Relaxed structures: Cmcm TiSi2(010) on P4/nmm AgLaOS(001)

5 cells of TiSi2(010) on 4 of AgLaOS(001), with [10-2] along [100]; the film is strained by +2.9% and +1.7% in the plane and −1.0% along its normal. The learned potential PET-MAD placed the film on the substrate, for up to three pairs of terminations. DFT then relaxed up to 6 Å on each side of the interface, with the rest of the substrate held and the rest of the film rigid, and the same atoms of each slab alone.

The interface (16 Ag, 16 La, 16 O, 16 S, 40 Si and 20 Ti atoms), relaxed in r2SCAN+rVV10:
124
Lattice="8.1043 0 0 0 8.1043 0 0 0 43.2" pbc="T T F"
Ag 0.002 4.048 6.519
Ag 4.054 4.048 6.519
Ag 0.002 8.1 6.519
Ag 4.054 8.1 6.519
S 4.042 2.021 7.723
S 8.094 2.021 7.723
S 4.042 6.073 7.723
S 8.094 6.073 7.723
La 2.024 0 9.372
La 6.076 0 9.372
La 2.024 4.052 9.372
La 6.076 4.052 9.372
O 2.026 2.026 10.588
O 6.078 2.026 10.588
O 4.051 4.051 10.562
O 8.103 4.051 10.562
O 2.026 6.078 10.588
O 6.078 6.078 10.588
O 4.051 8.103 10.562
O 8.103 8.103 10.562
La 0 2.026 11.818
La 4.052 2.026 11.818
La 0 6.078 11.818
La 4.052 6.078 11.818
S 2.026 0 13.353
S 6.078 0 13.353
S 2.026 4.052 13.353
S 6.078 4.052 13.353
Ag 0 0 15.091
Ag 4.052 0 15.091
Ag 2.026 2.026 15.091
Ag 6.078 2.026 15.091
Ag 0 4.052 15.091
Ag 4.052 4.052 15.091
Ag 2.026 6.078 15.091
Ag 6.078 6.078 15.091
S 0 2.026 16.829
S 4.052 2.026 16.829
S 0 6.078 16.829
S 4.052 6.078 16.829
La 2.026 0 18.364
La 6.078 0 18.364
La 2.026 4.052 18.364
La 6.078 4.052 18.364
O 0.019 0.018 19.591
O 2.006 2.048 19.587
O 6.096 2.006 19.587
O 8.084 4.037 19.593
O 4.045 4.076 19.616
O 2.047 6.084 19.623
O 6.056 6.073 19.62
O 4.058 8.079 19.615
La 4.05 2.025 20.779
La 4.053 6.078 20.822
La 8.102 6.081 20.789
La 8.101 2.028 20.914
S 2.295 0.836 22.794
S 5.775 3.225 22.8
S 1.134 4.314 22.83
S 6.922 7.846 22.816
Ag 3.505 4.097 23.625
Ag 5.986 5.575 23.611
Ag 2.086 6.588 23.608
Ag 4.56 8.068 23.628
Ti 2.381 1.138 25.349
Ti 0.847 4.452 25.337
Ti 7.21 7.717 25.334
Ti 5.678 2.927 25.351
Si 8.081 2.032 25.704
Ti 4.029 6.084 25.736
Si 4.812 0.481 26.037
Si 3.246 3.584 26.037
Si 6.522 5.265 26.018
Si 1.534 6.905 26.014
Si 6.507 1.278 27.418
Si 1.551 2.787 27.418
Si 4.877 4.43 27.533
Si 3.179 7.739 27.531
Si 8.081 6.086 27.562
Ti 0.757 0.419 28.101
Ti 4.028 2.032 28.119
Ti 7.3 3.647 28.102
Ti 2.404 5.248 28.1
Ti 5.653 6.922 28.1
Si 4.834 0.42 30.09
Si 2.394 1.23 30.073
Si 8.08 2.033 30.089
Si 5.662 2.835 30.073
Si 3.222 3.645 30.09
Si 0.797 4.467 30.066
Si 6.464 5.27 30.086
Si 4.028 6.085 30.075
Si 1.592 6.9 30.086
Si 7.258 7.703 30.066
Ti 6.459 1.223 32.046
Ti 1.597 2.844 32.046
Ti 4.838 4.464 32.046
Ti 8.08 6.085 32.046
Ti 3.217 7.706 32.046
Si 0.786 0.412 32.633
Si 4.028 2.033 32.633
Si 7.27 3.654 32.633
Si 2.407 5.274 32.633
Si 5.649 6.895 32.633
Si 2.406 1.22 34.249
Si 5.648 2.841 34.249
Si 0.785 4.461 34.249
Si 4.027 6.082 34.249
Si 7.269 7.703 34.249
Ti 4.838 0.408 34.709
Ti 8.08 2.029 34.709
Ti 3.217 3.65 34.709
Ti 6.459 5.271 34.709
Ti 1.596 6.891 34.709
Si 0.779 0.413 36.723
Si 6.458 1.22 36.705
Si 4.021 2.034 36.723
Si 1.595 2.84 36.705
Si 7.263 3.655 36.723
Si 4.837 4.461 36.705
Si 2.4 5.276 36.723
Si 8.078 6.082 36.705
Si 5.642 6.897 36.723
Si 3.216 7.703 36.705

The strained slab of Cmcm TiSi2(010) alone (40 Si and 20 Ti atoms), relaxed in r2SCAN+rVV10:
60
Lattice="8.1043 0 0 0 8.1043 0 0 0 25.6" pbc="T T F"
Ti 2.404 1.223 7.233
Ti 5.645 2.844 7.233
Ti 0.783 4.465 7.233
Ti 4.024 6.086 7.233
Ti 7.266 7.707 7.233
Si 4.835 0.413 7.356
Si 8.077 2.034 7.355
Si 3.214 3.655 7.356
Si 6.456 5.276 7.356
Si 1.593 6.896 7.356
Si 6.456 1.223 9.097
Si 1.593 2.844 9.097
Si 4.835 4.465 9.097
Si 8.077 6.086 9.097
Si 3.215 7.706 9.097
Ti 0.783 0.413 9.731
Ti 4.025 2.034 9.731
Ti 7.266 3.655 9.731
Ti 2.404 5.275 9.731
Ti 5.646 6.896 9.731
Si 4.835 0.412 11.701
Si 2.404 1.223 11.688
Si 8.077 2.033 11.7
Si 5.645 2.844 11.688
Si 3.214 3.654 11.701
Si 0.783 4.465 11.688
Si 6.456 5.275 11.701
Si 4.024 6.086 11.688
Si 1.594 6.896 11.701
Si 7.266 7.707 11.688
Ti 6.455 1.223 13.663
Ti 1.593 2.844 13.663
Ti 4.834 4.465 13.663
Ti 8.076 6.086 13.663
Ti 3.213 7.707 13.663
Si 0.782 0.412 14.251
Si 4.024 2.033 14.251
Si 7.266 3.654 14.251
Si 2.403 5.275 14.251
Si 5.645 6.896 14.251
Si 2.402 1.22 15.867
Si 5.644 2.841 15.867
Si 0.781 4.462 15.867
Si 4.023 6.083 15.867
Si 7.265 7.704 15.867
Ti 4.834 0.409 16.326
Ti 8.076 2.029 16.326
Ti 3.213 3.65 16.326
Ti 6.455 5.271 16.326
Ti 1.592 6.892 16.326
Si 0.775 0.414 18.341
Si 6.454 1.22 18.322
Si 4.017 2.035 18.341
Si 1.591 2.841 18.322
Si 7.259 3.656 18.341
Si 4.833 4.462 18.322
Si 2.396 5.277 18.341
Si 8.074 6.082 18.322
Si 5.638 6.897 18.341
Si 3.212 7.703 18.322

The interface (16 Ag, 16 La, 16 O, 16 S, 40 Si and 20 Ti atoms), relaxed in r2SCAN+rVV10:
124
Lattice="8.1043 0 0 0 8.1043 0 0 0 44.8" pbc="T T F"
Ag 0.002 4.048 6.99
Ag 4.054 4.048 6.99
Ag 0.002 8.1 6.99
Ag 4.054 8.1 6.99
S 4.042 2.021 8.194
S 8.094 2.021 8.194
S 4.042 6.073 8.194
S 8.094 6.073 8.194
La 2.024 0 9.843
La 6.076 0 9.843
La 2.024 4.052 9.843
La 6.076 4.052 9.843
O 4.051 4.051 11.033
O 8.103 4.051 11.033
O 4.051 8.103 11.033
O 8.103 8.103 11.033
O 2.026 2.026 11.059
O 6.078 2.026 11.059
O 2.026 6.078 11.059
O 6.078 6.078 11.059
La 0 2.026 12.289
La 4.052 2.026 12.289
La 0 6.078 12.289
La 4.052 6.078 12.289
S 2.026 0 13.824
S 6.078 0 13.824
S 2.026 4.052 13.824
S 6.078 4.052 13.824
Ag 0 0 15.562
Ag 4.052 0 15.562
Ag 2.026 2.026 15.562
Ag 6.078 2.026 15.562
Ag 0 4.052 15.562
Ag 4.052 4.052 15.562
Ag 2.026 6.078 15.562
Ag 6.078 6.078 15.562
S 0 2.026 17.3
S 4.052 2.026 17.3
S 0 6.078 17.3
S 4.052 6.078 17.3
La 2.026 0 18.835
La 6.078 0 18.835
La 2.026 4.052 18.835
La 6.078 4.052 18.835
O 4.054 0.005 20.056
O 2.034 2.029 20.071
O 6.071 2.024 20.082
O 4.046 4.047 20.055
O 0.005 4.057 20.055
O 2.017 6.075 20.071
O 6.085 6.081 20.082
O 8.102 8.099 20.056
La 0.01 2.027 21.248
La 4.041 6.077 21.248
La 4.044 2.026 21.342
La 0.008 6.078 21.342
S 2.025 0 22.823
S 6.077 4.052 22.804
S 6.077 -0.001 23.022
S 2.024 4.051 23.029
Ag 6.597 2.151 24.34
Ag 5.553 5.952 24.339
Ag 1.489 1.873 24.388
Ag 2.555 6.229 24.388
Si 6.072 4.05 26.037
Si 7.69 0.766 26.142
Si 4.454 7.334 26.143
Si 2.869 2.468 26.377
Si 1.169 5.632 26.374
Ti 0.393 3.221 26.734
Ti 3.646 4.88 26.734
Ti 2.02 8.102 26.691
Ti 5.236 1.617 26.787
Ti 6.908 6.484 26.787
Si 3.628 0.796 28.691
Si 1.201 1.628 28.681
Si 6.88 2.434 28.669
Si 4.456 3.232 28.706
Si 2.019 4.05 28.704
Si 7.687 4.868 28.706
Si 5.263 5.666 28.668
Si 2.838 6.472 28.68
Si 0.411 7.304 28.691
Si 6.072 8.102 28.704
Ti 7.694 0.815 30.682
Ti 2.825 2.425 30.679
Ti 6.071 4.051 30.686
Ti 1.213 5.676 30.679
Ti 4.449 7.286 30.682
Si 5.261 1.62 31.238
Si 0.398 3.24 31.238
Si 3.64 4.861 31.238
Si 6.881 6.482 31.238
Si 2.019 8.103 31.238
Si 3.641 0.806 32.802
Si 6.883 2.427 32.802
Si 2.02 4.048 32.802
Si 5.262 5.669 32.802
Si 0.399 7.29 32.802
Ti 1.21 1.616 33.355
Ti 4.452 3.236 33.355
Ti 7.694 4.857 33.355
Ti 2.831 6.478 33.355
Ti 6.073 8.099 33.355
Si 7.695 0.811 35.349
Si 2.832 2.432 35.349
Si 6.074 4.053 35.349
Si 1.211 5.674 35.349
Si 4.453 7.295 35.349
Si 2.021 -0.001 35.365
Si 5.263 1.62 35.365
Si 0.4 3.241 35.365
Si 3.642 4.862 35.365
Si 6.884 6.483 35.365
Ti 3.639 0.805 37.317
Ti 6.881 2.426 37.317
Ti 2.018 4.047 37.317
Ti 5.26 5.668 37.317
Ti 0.397 7.289 37.317
Si 1.208 1.613 37.84
Si 4.449 3.234 37.84
Si 7.691 4.855 37.84
Si 2.829 6.476 37.84
Si 6.07 8.097 37.84

The strained slab of Cmcm TiSi2(010) alone (40 Si and 20 Ti atoms), relaxed in r2SCAN+rVV10:
60
Lattice="8.1043 0 0 0 8.1043 0 0 0 25.6" pbc="T T F"
Si 7.692 0.808 7.079
Si 2.829 2.429 7.08
Si 6.071 4.049 7.08
Si 1.208 5.67 7.08
Si 4.45 7.291 7.08
Ti 5.261 1.618 7.515
Ti 0.398 3.239 7.515
Ti 3.64 4.86 7.515
Ti 6.881 6.481 7.515
Ti 2.019 8.102 7.515
Si 3.64 0.808 9.466
Si 1.208 1.619 9.472
Si 6.881 2.429 9.466
Si 4.45 3.239 9.472
Si 2.019 4.05 9.466
Si 7.692 4.86 9.472
Si 5.261 5.671 9.466
Si 2.829 6.481 9.472
Si 0.398 7.292 9.466
Si 6.071 8.102 9.472
Ti 7.692 0.808 11.453
Ti 2.829 2.429 11.453
Ti 6.071 4.05 11.453
Ti 1.208 5.671 11.453
Ti 4.45 7.292 11.453
Si 5.26 1.619 12.019
Si 0.398 3.24 12.019
Si 3.639 4.861 12.019
Si 6.881 6.482 12.019
Si 2.018 8.102 12.019
Si 3.64 0.806 13.583
Si 6.882 2.427 13.583
Si 2.019 4.048 13.583
Si 5.261 5.668 13.583
Si 0.399 7.289 13.583
Ti 1.21 1.615 14.136
Ti 4.452 3.236 14.136
Ti 7.693 4.857 14.136
Ti 2.831 6.478 14.136
Ti 6.072 8.098 14.136
Si 7.694 0.811 16.13
Si 5.262 1.62 16.146
Si 2.832 2.432 16.13
Si 0.4 3.241 16.146
Si 6.073 4.053 16.13
Si 3.642 4.862 16.146
Si 1.211 5.673 16.13
Si 6.883 6.482 16.146
Si 4.452 7.294 16.13
Si 2.021 8.103 16.146
Ti 3.639 0.805 18.098
Ti 6.881 2.426 18.098
Ti 2.018 4.046 18.098
Ti 5.26 5.667 18.098
Ti 0.397 7.288 18.098
Si 1.207 1.613 18.622
Si 4.449 3.233 18.622
Si 7.691 4.854 18.622
Si 2.828 6.475 18.622
Si 6.07 8.096 18.622

The interface (16 Ag, 16 La, 16 O, 16 S, 40 Si and 20 Ti atoms), relaxed in r2SCAN+rVV10:
124
Lattice="8.1043 0 0 0 8.1043 0 0 0 44.8" pbc="T T F"
Ag 0.002 4.048 7.131
Ag 4.054 4.048 7.131
Ag 0.002 8.1 7.131
Ag 4.054 8.1 7.131
S 4.042 2.021 8.335
S 8.094 2.021 8.335
S 4.042 6.073 8.335
S 8.094 6.073 8.335
La 2.024 0 9.984
La 6.076 0 9.984
La 2.024 4.052 9.984
La 6.076 4.052 9.984
O 2.026 2.026 11.2
O 6.078 2.026 11.2
O 4.051 4.051 11.174
O 8.103 4.051 11.174
O 2.026 6.078 11.2
O 6.078 6.078 11.2
O 4.051 8.103 11.174
O 8.103 8.103 11.174
La 0 2.026 12.43
La 4.052 2.026 12.43
La 0 6.078 12.43
La 4.052 6.078 12.43
S 2.026 0 13.965
S 6.078 0 13.965
S 2.026 4.052 13.965
S 6.078 4.052 13.965
Ag 0 0 15.703
Ag 4.052 0 15.703
Ag 2.026 2.026 15.703
Ag 6.078 2.026 15.703
Ag 0 4.052 15.703
Ag 4.052 4.052 15.703
Ag 2.026 6.078 15.703
Ag 6.078 6.078 15.703
S 0 2.026 17.441
S 4.052 2.026 17.441
S 0 6.078 17.441
S 4.052 6.078 17.441
La 2.026 0 18.977
La 6.078 0 18.977
La 2.026 4.052 18.977
La 6.078 4.052 18.977
O 0 0 20.191
O 4.052 -0.001 20.188
O 2.024 2.024 20.201
O 6.081 2.03 20.23
O 0 4.052 20.206
O 4.052 4.052 20.18
O 2.022 6.073 20.231
O 6.079 6.08 20.2
La 0.013 2.023 21.438
La 4.047 2.029 21.43
La 4.057 6.074 21.43
La 8.09 6.08 21.437
S 2.014 0.011 22.992
S 2.075 3.934 23.038
S 6.029 4.162 23.032
S 6.09 8.088 22.992
Ag 6.087 2.051 24.388
Ag 2 6.047 24.388
Ag 2.116 1.928 24.557
Ag 5.978 6.166 24.552
Si 4.857 2.276 26.543
Si 2.226 3.249 26.639
Si 5.836 4.844 26.634
Si 3.207 5.819 26.55
Si 1.481 0.866 26.706
Si 7.258 1.615 26.656
Si 0.807 6.478 26.652
Si 6.581 7.227 26.707
Si 4.031 8.099 26.716
Si 8.083 4.047 26.753
Ti 4.032 4.047 28.422
Ti 5.67 0.774 28.635
Ti 2.393 7.321 28.636
Ti 0.77 2.42 28.733
Ti 7.293 5.674 28.732
Si 3.226 1.619 29.137
Si 4.837 6.476 29.136
Si 6.46 3.243 29.154
Si 1.603 4.851 29.154
Si 8.083 8.099 29.208
Si 4.838 2.439 30.748
Si 3.225 5.655 30.748
Si 1.614 0.803 30.771
Si 8.083 4.047 30.773
Si 6.449 7.291 30.771
Ti 7.273 1.616 31.316
Ti 2.411 3.237 31.316
Ti 5.652 4.858 31.316
Ti 0.79 6.478 31.316
Ti 4.032 8.099 31.316
Si 5.651 0.808 33.285
Si 3.217 1.617 33.296
Si 0.788 2.428 33.285
Si 6.459 3.238 33.296
Si 4.03 4.049 33.285
Si 1.597 4.859 33.296
Si 7.271 5.67 33.285
Si 4.838 6.479 33.296
Si 2.409 7.291 33.285
Si 8.08 8.1 33.296
Ti 1.599 0.805 35.246
Ti 4.84 2.426 35.246
Ti 8.082 4.047 35.246
Ti 3.219 5.668 35.246
Ti 6.461 7.288 35.246
Si 7.274 1.618 35.856
Si 2.411 3.239 35.856
Si 5.653 4.859 35.856
Si 0.79 6.48 35.856
Si 4.032 8.101 35.856
Si 5.654 0.806 37.572
Si 0.792 2.427 37.572
Si 4.034 4.048 37.572
Si 7.275 5.668 37.572
Si 2.413 7.289 37.572
Ti 3.223 1.617 37.73
Ti 6.465 3.237 37.73
Ti 1.602 4.858 37.73
Ti 4.844 6.479 37.73
Ti 8.086 8.1 37.73

The strained slab of Cmcm TiSi2(010) alone (40 Si and 20 Ti atoms), relaxed in r2SCAN+rVV10:
60
Lattice="8.1043 0 0 0 8.1043 0 0 0 25.6" pbc="T T F"
Si 1.597 0.804 7.225
Si 4.839 2.424 7.225
Si 8.081 4.045 7.225
Si 3.218 5.666 7.225
Si 6.46 7.286 7.226
Si 7.27 1.614 7.251
Si 2.407 3.235 7.251
Si 5.65 4.856 7.251
Si 0.787 6.476 7.252
Si 4.029 8.097 7.251
Ti 5.65 0.804 9.288
Ti 0.787 2.425 9.288
Ti 4.029 4.045 9.287
Ti 7.27 5.666 9.288
Ti 2.408 7.287 9.287
Si 3.218 1.614 9.732
Si 6.46 3.235 9.732
Si 1.598 4.856 9.732
Si 4.839 6.477 9.732
Si 8.081 8.098 9.732
Si 1.598 0.804 11.356
Si 4.839 2.425 11.356
Si 8.081 4.045 11.356
Si 3.219 5.666 11.356
Si 6.46 7.287 11.356
Ti 7.271 1.614 11.931
Ti 2.408 3.235 11.931
Ti 5.65 4.856 11.931
Ti 0.787 6.477 11.931
Ti 4.029 8.098 11.931
Si 5.648 0.806 13.901
Si 3.215 1.615 13.911
Si 0.786 2.427 13.901
Si 6.457 3.236 13.911
Si 4.027 4.048 13.901
Si 1.594 4.857 13.911
Si 7.269 5.668 13.901
Si 4.836 6.478 13.911
Si 2.406 7.289 13.901
Si 8.078 8.099 13.911
Ti 1.596 0.803 15.861
Ti 4.838 2.424 15.861
Ti 8.08 4.045 15.861
Ti 3.217 5.666 15.861
Ti 6.459 7.287 15.861
Si 7.271 1.616 16.471
Si 2.409 3.237 16.471
Si 5.65 4.858 16.471
Si 0.788 6.479 16.471
Si 4.029 8.099 16.471
Si 5.652 0.804 18.187
Si 0.789 2.425 18.187
Si 4.031 4.046 18.187
Si 7.273 5.667 18.187
Si 2.41 7.288 18.187
Ti 3.221 1.615 18.345
Ti 6.462 3.236 18.345
Ti 1.6 4.857 18.345
Ti 4.842 6.477 18.345
Ti 8.083 8.098 18.345
